Relaxed structures from a DFT study of Hf on Rh's site at the 1/2⟨110⟩ 60° dislocation in Rh (Fm-3m)

They can include metastable forms and reference structures, such as a clean host or a free molecule. Learned potentials proposed many of the starting structures, and made any amorphous part.

The defect in the dipole's cell (HfRh629), relaxed in PBEsol with the first 426 atoms held:
630
Lattice="40.6923 0 -0.6684 1.2043 26.2167 0.6924 0 0 8.0214" pbc="T T T"
Rh 39.639 9.877 -0.299
Rh 22.783 5.244 -0.15
Rh 38.204 7.618 -0.202
Rh 35.098 9.699 -0.171
Rh 36.579 11.949 -0.233
Rh 33.828 0.95 -0.06
Rh 30.61 3.037 -0.112
Rh 35.337 3.162 -0.056
Rh 27.461 5.187 -0.125
Rh 32.133 5.243 -0.098
Rh 36.815 5.379 -0.078
Rh 24.398 7.395 -0.107
Rh 29.011 7.377 -0.102
Rh 19.806 7.525 -0.113
Rh 33.62 7.463 -0.122
Rh 25.966 9.565 -0.075
Rh 30.534 9.587 -0.102
Rh 21.406 9.667 -0.066
Rh 32.038 11.811 -0.119
Rh 38.6 1.124 0.007
Rh 40.088 3.338 0.003
Rh 2.021 7.829 0.24
Rh 0.868 5.543 0.703
Rh 36.815 22.917 0.705
Rh 38.303 25.131 0.701
Rh 2.701 1.299 0.774
Rh 40.088 20.876 0.786
Rh 41.566 23.092 0.764
Rh 7.524 1.367 0.937
Rh 4.237 3.482 0.891
Rh 40.325 14.306 0.942
Rh 38.699 18.637 0.91
Rh 12.33 1.321 1.006
Rh 9.119 3.534 1.036
Rh 40.47 7.722 1.049
Rh 38.845 12.043 1.031
Rh 37.264 16.377 1.008
Rh 13.991 3.427 1.091
Rh 5.761 5.64 1.101
Rh 37.373 9.78 1.11
Rh 35.793 14.118 1.095
Rh 25.124 5.201 1.198
Rh 29.797 5.202 1.227
Rh 20.435 5.313 1.179
Rh 34.471 5.305 1.249
Rh 15.682 5.508 1.171
Rh 10.679 5.668 1.161
Rh 22.096 7.448 1.227
Rh 26.704 7.371 1.234
Rh 31.317 7.41 1.23
Rh 35.918 7.533 1.186
Rh 17.535 7.624 1.223
Rh 13.092 7.872 1.235
Rh 32.817 9.634 1.207
Rh 34.31 11.87 1.167
Rh 36.211 1.033 1.312
Rh 32.972 3.09 1.255
Rh 37.709 3.246 1.306
Rh 39.172 5.462 1.281
Rh 8.712 7.89 1.279
Rh 23.683 9.601 1.267
Rh 28.251 9.561 1.252
Rh 19.139 9.757 1.275
Rh 14.644 9.988 1.295
Rh 10.167 10.113 1.344
Rh 16.198 12.118 1.341
Rh 4.257 7.856 1.431
Rh 5.706 10.07 1.444
Rh 7.198 12.293 1.428
Rh 11.697 12.292 1.371
Rh 13.247 14.443 1.402
Rh 8.709 14.504 1.432
Rh 14.805 16.59 1.442
Rh 2.382 25.305 1.436
Rh 2.685 12.212 1.54
Rh 4.172 14.444 1.496
Rh 1.112 16.556 1.548
Rh 5.676 16.668 1.478
Rh 10.244 16.691 1.451
Rh 2.59 18.792 1.498
Rh 7.199 18.879 1.478
Rh 11.812 18.861 1.483
Rh 4.077 21.012 1.474
Rh 13.427 21.012 1.526
Rh 8.749 21.069 1.501
Rh 5.6 23.218 1.488
Rh 7.151 25.407 1.544
Rh 1.209 9.975 1.613
Rh 15.054 23.141 1.586
Rh 10.326 23.24 1.551
Rh 11.919 25.398 1.622
Rh 35.906 25.035 1.999
Rh 0.304 1.219 2.051
Rh 1.797 3.434 2.077
Rh 37.731 20.793 2.1
Rh 39.194 23.009 2.075
Rh 40.692 25.222 2.07
Rh 5.11 1.342 2.204
Rh 40.986 18.722 2.196
Rh 9.931 1.367 2.315
Rh 6.673 3.512 2.323
Rh 3.327 5.594 2.303
Rh 41.111 12.137 2.288
Rh 39.531 16.474 2.272
Rh 36.434 18.532 2.334
Rh 14.732 1.227 2.363
Rh 16.392 3.313 2.441
Rh 11.568 3.517 2.406
Rh 39.639 9.877 2.374
Rh 36.579 11.949 2.441
Rh 38.059 14.212 2.351
Rh 22.783 5.244 2.524
Rh 27.461 5.187 2.549
Rh 18.073 5.403 2.511
Rh 13.223 5.612 2.504
Rh 8.193 5.663 2.482
Rh 38.204 7.618 2.472
Rh 35.098 9.699 2.502
Rh 33.828 0.95 2.613
Rh 30.61 3.037 2.562
Rh 35.337 3.162 2.617
Rh 32.133 5.243 2.576
Rh 36.815 5.379 2.596
Rh 24.398 7.395 2.567
Rh 29.011 7.377 2.572
Rh 19.806 7.525 2.561
Rh 33.62 7.463 2.552
Rh 15.296 7.746 2.563
Rh 10.905 7.923 2.589
Rh 25.966 9.565 2.599
Rh 30.534 9.587 2.572
Rh 21.406 9.667 2.608
Rh 16.886 9.868 2.619
Rh 32.038 11.811 2.554
Rh 38.6 1.124 2.681
Rh 40.088 3.338 2.677
Rh 6.492 7.859 2.666
Rh 7.936 10.096 2.723
Rh 12.404 10.082 2.652
Rh 18.446 12.002 2.666
Rh 13.949 12.223 2.691
Rh 9.446 12.31 2.731
Rh 15.511 14.36 2.73
Rh 4.946 12.263 2.812
Rh 6.442 14.485 2.795
Rh 10.978 14.492 2.751
Rh 3.393 16.621 2.843
Rh 7.96 16.694 2.798
Rh 12.528 16.655 2.783
Rh 4.893 18.845 2.82
Rh 14.114 18.809 2.823
Rh 9.506 18.885 2.816
Rh 1.739 20.95 2.801
Rh 6.413 21.054 2.822
Rh 3.238 23.165 2.794
Rh 4.764 25.371 2.82
Rh 2.021 7.829 2.913
Rh 3.464 10.04 2.855
Rh 1.901 14.385 2.884
Rh 11.086 21.055 2.852
Rh 7.963 23.243 2.859
Rh 12.687 23.206 2.908
Rh 9.538 25.418 2.928
Rh 14.3 25.339 2.979
Rh 2.701 1.299 3.447
Rh 0.868 5.543 3.376
Rh 36.815 22.917 3.379
Rh 41.566 23.092 3.438
Rh 38.303 25.131 3.375
Rh 40.088 20.876 3.459
Rh 7.524 1.367 3.611
Rh 4.237 3.482 3.565
Rh 40.325 14.306 3.616
Rh 38.699 18.637 3.584
Rh 12.33 1.321 3.679
Rh 9.119 3.534 3.71
Rh 40.47 7.722 3.722
Rh 38.845 12.043 3.705
Rh 37.264 16.377 3.682
Rh 13.991 3.427 3.765
Rh 15.682 5.508 3.845
Rh 5.761 5.64 3.775
Rh 10.679 5.668 3.835
Rh 37.373 9.78 3.784
Rh 34.31 11.87 3.84
Rh 35.793 14.118 3.769
Rh 32.972 3.09 3.929
Rh 25.124 5.201 3.871
Rh 29.797 5.202 3.901
Rh 20.435 5.313 3.852
Rh 34.471 5.305 3.923
Rh 22.096 7.448 3.901
Rh 26.704 7.371 3.908
Rh 31.317 7.41 3.904
Rh 35.918 7.533 3.86
Rh 17.535 7.624 3.897
Rh 13.092 7.872 3.909
Rh 23.683 9.601 3.941
Rh 28.251 9.561 3.926
Rh 32.817 9.634 3.881
Rh 19.139 9.757 3.949
Rh 36.211 1.033 3.985
Rh 37.709 3.246 3.98
Rh 39.172 5.462 3.955
Rh 8.712 7.89 3.953
Rh 14.644 9.988 3.969
Rh 10.167 10.113 4.018
Rh 16.198 12.118 4.015
Rh 11.697 12.292 4.044
Rh 4.257 7.856 4.105
Rh 5.706 10.07 4.117
Rh 7.198 12.293 4.102
Rh 13.247 14.443 4.076
Rh 8.709 14.504 4.106
Rh 14.805 16.59 4.116
Rh 10.244 16.691 4.125
Rh 4.077 21.012 4.148
Rh 2.382 25.305 4.11
Rh 2.685 12.212 4.213
Rh 4.172 14.444 4.17
Rh 1.112 16.556 4.222
Rh 5.676 16.668 4.152
Rh 2.59 18.792 4.172
Rh 7.199 18.879 4.152
Rh 11.812 18.861 4.156
Rh 13.427 21.012 4.2
Rh 8.749 21.069 4.175
Rh 5.6 23.218 4.161
Rh 10.326 23.24 4.225
Rh 7.151 25.407 4.217
Rh 1.209 9.975 4.286
Rh 15.054 23.141 4.26
Rh 11.919 25.398 4.295
Rh 0.304 1.219 4.725
Rh 39.194 23.009 4.749
Rh 35.906 25.035 4.672
Rh 40.692 25.222 4.744
Rh 1.797 3.434 4.751
Rh 37.731 20.793 4.774
Rh 5.11 1.342 4.877
Rh 39.531 16.474 4.946
Rh 40.986 18.722 4.87
Rh 14.732 1.227 5.036
Rh 9.931 1.367 4.989
Rh 6.672 3.512 4.996
Rh 3.327 5.594 4.977
Rh 39.639 9.877 5.048
Rh 41.111 12.137 4.962
Rh 38.059 14.212 5.025
Rh 36.434 18.532 5.008
Rh 16.392 3.313 5.115
Rh 11.568 3.517 5.079
Rh 38.204 7.618 5.146
Rh 36.579 11.949 5.114
Rh 30.61 3.037 5.236
Rh 22.783 5.244 5.198
Rh 27.461 5.187 5.223
Rh 32.133 5.243 5.25
Rh 18.073 5.403 5.184
Rh 13.223 5.612 5.177
Rh 8.193 5.663 5.156
Rh 24.398 7.395 5.241
Rh 29.011 7.377 5.246
Rh 19.806 7.525 5.234
Rh 33.62 7.463 5.226
Rh 15.296 7.746 5.237
Rh 30.534 9.587 5.246
Rh 35.098 9.699 5.176
Rh 32.038 11.811 5.228
Rh 33.828 0.95 5.287
Rh 35.337 3.162 5.291
Rh 40.088 3.338 5.35
Rh 36.815 5.379 5.27
Rh 6.492 7.859 5.34
Rh 10.905 7.923 5.263
Rh 25.966 9.565 5.272
Rh 21.406 9.667 5.282
Rh 16.886 9.868 5.293
Rh 12.404 10.082 5.325
Rh 18.446 12.002 5.34
Rh 38.6 1.124 5.354
Rh 7.936 10.096 5.397
Rh 13.949 12.223 5.365
Rh 9.446 12.31 5.404
Rh 15.511 14.36 5.403
Rh 10.978 14.492 5.425
Rh 3.464 10.04 5.529
Rh 4.946 12.263 5.486
Rh 6.442 14.485 5.469
Rh 3.393 16.621 5.517
Rh 7.96 16.694 5.472
Rh 12.528 16.655 5.456
Rh 4.893 18.845 5.494
Rh 14.114 18.809 5.497
Rh 9.506 18.885 5.49
Rh 1.739 20.95 5.475
Rh 6.413 21.054 5.496
Rh 11.086 21.055 5.526
Rh 3.238 23.165 5.468
Rh 7.963 23.243 5.533
Rh 4.764 25.371 5.494
Rh 2.021 7.829 5.587
Rh 1.901 14.385 5.557
Rh 12.687 23.206 5.582
Rh 9.538 25.418 5.602
Rh 14.3 25.339 5.653
Rh 0.868 5.543 6.05
Rh 38.303 25.131 6.049
Rh 2.701 1.299 6.121
Rh 40.088 20.876 6.133
Rh 36.815 22.917 6.052
Rh 41.566 23.092 6.112
Rh 4.237 3.482 6.239
Rh 7.524 1.367 6.284
Rh 40.325 14.306 6.29
Rh 38.699 18.637 6.258
Rh 12.33 1.321 6.353
Rh 13.991 3.427 6.438
Rh 9.119 3.534 6.383
Rh 5.761 5.64 6.449
Rh 40.47 7.722 6.396
Rh 38.845 12.043 6.378
Rh 35.793 14.118 6.442
Rh 37.264 16.377 6.356
Rh 25.124 5.201 6.545
Rh 20.435 5.313 6.526
Rh 15.682 5.508 6.518
Rh 10.679 5.668 6.509
Rh 35.918 7.533 6.533
Rh 37.373 9.78 6.457
Rh 34.31 11.87 6.514
Rh 32.972 3.09 6.603
Rh 29.797 5.202 6.575
Rh 34.471 5.305 6.596
Rh 39.172 5.462 6.629
Rh 22.096 7.448 6.574
Rh 26.704 7.371 6.581
Rh 31.317 7.41 6.577
Rh 17.535 7.624 6.571
Rh 8.712 7.89 6.627
Rh 13.092 7.872 6.583
Rh 23.683 9.601 6.614
Rh 28.251 9.561 6.599
Rh 32.817 9.634 6.554
Rh 19.139 9.757 6.622
Rh 14.644 9.988 6.643
Rh 36.211 1.033 6.659
Rh 37.709 3.246 6.654
Rh 10.167 10.113 6.691
Rh 16.198 12.118 6.689
Rh 11.697 12.292 6.718
Rh 4.257 7.856 6.778
Rh 5.706 10.071 6.791
Rh 7.198 12.293 6.775
Rh 4.172 14.444 6.843
Rh 13.247 14.443 6.75
Rh 8.709 14.504 6.78
Rh 14.805 16.59 6.79
Rh 5.676 16.668 6.826
Rh 10.244 16.691 6.799
Rh 2.59 18.792 6.846
Rh 7.199 18.879 6.826
Rh 11.812 18.861 6.83
Rh 4.077 21.012 6.821
Rh 8.749 21.069 6.848
Rh 5.6 23.218 6.835
Rh 2.382 25.305 6.784
Rh 2.685 12.212 6.887
Rh 1.112 16.556 6.895
Rh 13.427 21.012 6.874
Rh 15.054 23.141 6.934
Rh 10.326 23.24 6.898
Rh 7.151 25.407 6.891
Rh 1.209 9.975 6.96
Rh 11.919 25.398 6.969
Rh 35.906 25.035 7.346
Rh 0.304 1.219 7.398
Rh 1.797 3.434 7.424
Rh 37.731 20.793 7.447
Rh 39.194 23.009 7.422
Rh 40.692 25.222 7.417
Rh 40.986 18.722 7.544
Rh 5.11 1.342 7.551
Rh 41.111 12.137 7.635
Rh 39.531 16.474 7.62
Rh 14.732 1.227 7.71
Rh 9.931 1.367 7.662
Rh 6.672 3.512 7.67
Rh 3.327 5.594 7.651
Rh 38.059 14.212 7.698
Rh 36.434 18.532 7.681
Rh 16.392 3.313 7.788
Rh 11.568 3.517 7.753
Rh 8.193 5.663 7.829
Rh 18.073 5.403 7.858
Rh 13.223 5.612 7.851
Rh 15.296 7.746 7.911
Rh 10.905 7.924 7.936
Rh 6.492 7.859 8.014
Rh 16.886 9.868 7.967
Rh 12.404 10.082 7.999
Rh 18.446 12.002 8.014
Rh 13.949 12.223 8.038
Rh 7.936 10.096 8.07
Rh 9.446 12.31 8.078
Rh 15.511 14.36 8.078
Rh 6.442 14.485 8.143
Rh 10.978 14.492 8.1
Rh 7.96 16.694 8.146
Rh 12.528 16.655 8.131
Rh 1.739 20.95 8.149
Rh 3.238 23.165 8.142
Rh 3.464 10.04 8.202
Rh 4.946 12.263 8.16
Rh 1.901 14.385 8.232
Rh 3.393 16.621 8.191
Rh 4.893 18.845 8.168
Rh 14.114 18.809 8.171
Rh 9.506 18.885 8.164
Rh 6.413 21.054 8.171
Rh 11.086 21.055 8.2
Rh 7.963 23.243 8.207
Rh 4.764 25.371 8.168
Rh 12.687 23.206 8.256
Rh 14.3 25.339 8.327
Rh 9.538 25.418 8.276
Rh 19.52 1.013 -0.282
Rh 24.289 0.857 -0.244
Rh 29.06 0.85 -0.166
Rh 25.885 3.016 -0.174
Rh 21.156 3.118 -0.21
Rh 33.528 14.041 -0.164
Rh 27.504 11.744 -0.057
Rh 29.017 13.959 -0.053
Rh 22.962 11.811 -0.027
Rh 24.514 13.956 0.005
Rh 26.051 16.124 0.031
Rh 23.151 18.4 0.141
Rh 27.505 18.388 0.097
Hf 25.486 20.548 0.207
Rh 30.453 20.614 0.28
Rh 27.108 22.73 0.343
Rh 22.223 22.836 0.283
Rh 23.877 24.941 0.373
Rh 28.721 24.914 0.448
Rh 31.974 22.772 0.492
Rh 33.51 24.957 0.604
Rh 35.346 20.712 0.673
Rh 17.128 1.12 1.04
Rh 26.67 0.838 1.125
Rh 21.907 0.924 1.069
Rh 23.524 3.052 1.142
Rh 18.78 3.208 1.115
Rh 34.191 18.426 1.134
Rh 31.448 0.887 1.23
Rh 28.248 3.013 1.191
Rh 31.267 13.991 1.237
Rh 32.749 16.213 1.192
Rh 25.233 11.758 1.297
Rh 29.77 11.769 1.254
Rh 20.699 11.894 1.319
Rh 26.77 13.928 1.314
Rh 28.274 16.158 1.328
Rh 22.259 14.028 1.358
Rh 17.765 14.256 1.384
Rh 23.804 16.153 1.395
Rh 19.329 16.393 1.43
Rh 29.722 18.393 1.384
Rh 25.313 18.255 1.488
Rh 20.929 18.522 1.486
Rh 16.407 18.731 1.489
Rh 18.123 20.856 1.538
Rh 22.913 20.649 1.556
Rh 28.047 20.593 1.582
Rh 19.812 22.949 1.607
Rh 24.62 22.747 1.656
Rh 29.541 22.743 1.736
Rh 26.277 24.888 1.737
Rh 21.475 25.035 1.688
Rh 16.684 25.249 1.658
Rh 32.897 20.662 1.757
Rh 31.106 24.915 1.854
Rh 34.417 22.823 1.974
Rh 24.291 0.861 2.429
Rh 19.517 1.016 2.39
Rh 35.003 16.279 2.436
Rh 29.058 0.848 2.509
Rh 25.886 3.017 2.5
Rh 21.157 3.116 2.465
Rh 33.528 14.041 2.509
Rh 27.504 11.744 2.618
Rh 22.962 11.809 2.647
Rh 29.017 13.959 2.621
Rh 30.508 16.183 2.604
Rh 31.959 18.394 2.612
Rh 24.512 13.949 2.679
Rh 20.013 14.141 2.709
Rh 26.058 16.086 2.712
Rh 21.571 16.272 2.754
Rh 17.073 16.499 2.775
Rh 23.132 18.389 2.813
Rh 27.501 18.365 2.768
Rh 18.679 18.634 2.825
Rh 25.524 20.558 2.871
Rh 20.475 20.754 2.891
Rh 15.769 20.943 2.872
Rh 17.423 23.054 2.934
Rh 30.487 20.617 2.963
Rh 27.074 22.706 3.008
Rh 22.209 22.834 2.962
Rh 19.074 25.145 3.008
Rh 28.683 24.884 3.117
Rh 23.864 24.959 3.06
Rh 31.985 22.779 3.166
Rh 35.343 20.712 3.347
Rh 33.512 24.959 3.277
Rh 21.907 0.921 3.745
Rh 17.127 1.12 3.715
Rh 26.671 0.836 3.797
Rh 23.523 3.053 3.816
Rh 18.778 3.208 3.789
Rh 34.193 18.425 3.807
Rh 31.447 0.886 3.904
Rh 28.247 3.013 3.865
Rh 29.771 11.77 3.928
Rh 31.268 13.991 3.911
Rh 32.749 16.212 3.866
Rh 25.233 11.756 3.972
Rh 20.699 11.895 3.993
Rh 26.771 13.928 3.993
Rh 22.26 14.032 4.032
Rh 28.283 16.159 4
Rh 17.765 14.256 4.057
Rh 23.81 16.163 4.07
Rh 19.328 16.392 4.104
Rh 25.318 18.298 4.133
Rh 29.726 18.396 4.055
Rh 20.923 18.519 4.16
Rh 16.406 18.73 4.163
Rh 22.955 20.646 4.221
Rh 28.034 20.59 4.24
Rh 18.121 20.856 4.214
Rh 24.631 22.729 4.317
Rh 19.807 22.954 4.282
Rh 16.684 25.25 4.332
Rh 32.896 20.663 4.431
Rh 29.541 22.74 4.409
Rh 26.272 24.884 4.411
Rh 21.464 25.039 4.361
Rh 31.102 24.913 4.525
Rh 34.419 22.825 4.647
Rh 24.292 0.861 5.104
Rh 19.517 1.015 5.067
Rh 21.156 3.117 5.136
Rh 35.003 16.279 5.111
Rh 29.057 0.848 5.181
Rh 25.886 3.017 5.173
Rh 33.527 14.041 5.184
Rh 27.504 11.745 5.29
Rh 22.962 11.81 5.32
Rh 29.017 13.959 5.296
Rh 30.509 16.182 5.279
Rh 31.961 18.391 5.287
Rh 24.512 13.951 5.353
Rh 20.013 14.141 5.383
Rh 26.058 16.098 5.365
Rh 21.57 16.272 5.429
Rh 17.074 16.5 5.449
Rh 27.501 18.37 5.448
Rh 23.13 18.389 5.49
Rh 18.679 18.634 5.501
Rh 20.476 20.753 5.543
Rh 15.77 20.942 5.544
Rh 25.528 20.561 5.571
Rh 30.49 20.614 5.623
Rh 22.209 22.836 5.626
Rh 17.423 23.054 5.61
Rh 27.074 22.711 5.694
Rh 23.858 24.964 5.707
Rh 19.074 25.145 5.684
Rh 31.985 22.779 5.841
Rh 28.682 24.885 5.793
Rh 35.345 20.712 6.02
Rh 33.514 24.959 5.951
Rh 21.907 0.925 6.421
Rh 17.127 1.12 6.389
Rh 26.669 0.838 6.471
Rh 28.247 3.013 6.539
Rh 23.524 3.051 6.49
Rh 18.78 3.208 6.463
Rh 32.749 16.213 6.542
Rh 34.191 18.426 6.483
Rh 31.45 0.887 6.577
Rh 25.233 11.758 6.646
Rh 29.77 11.769 6.602
Rh 31.267 13.991 6.585
Rh 20.698 11.894 6.667
Rh 26.769 13.929 6.667
Rh 22.258 14.029 6.706
Rh 17.765 14.256 6.731
Rh 23.805 16.156 6.745
Rh 28.275 16.16 6.674
Rh 29.723 18.398 6.727
Rh 19.328 16.393 6.778
Rh 25.313 18.256 6.769
Rh 20.93 18.524 6.836
Rh 16.407 18.731 6.837
Rh 22.906 20.65 6.885
Rh 28.049 20.597 6.902
Rh 18.122 20.856 6.889
Rh 24.62 22.756 6.986
Rh 19.811 22.949 6.956
Rh 21.473 25.035 7.035
Rh 16.684 25.249 7.006
Rh 32.893 20.662 7.105
Rh 29.548 22.747 7.081
Rh 26.276 24.888 7.085
Rh 31.111 24.916 7.197
Rh 34.414 22.823 7.321
Rh 35.004 16.279 7.784
Rh 30.506 16.182 7.953
Rh 31.956 18.398 7.963
Rh 20.013 14.141 8.056
Rh 21.568 16.27 8.101
Rh 17.075 16.5 8.123
Rh 18.683 18.636 8.174
Rh 20.509 20.757 8.228
Rh 15.771 20.943 8.219
Rh 17.425 23.054 8.283
Rh 19.075 25.144 8.357
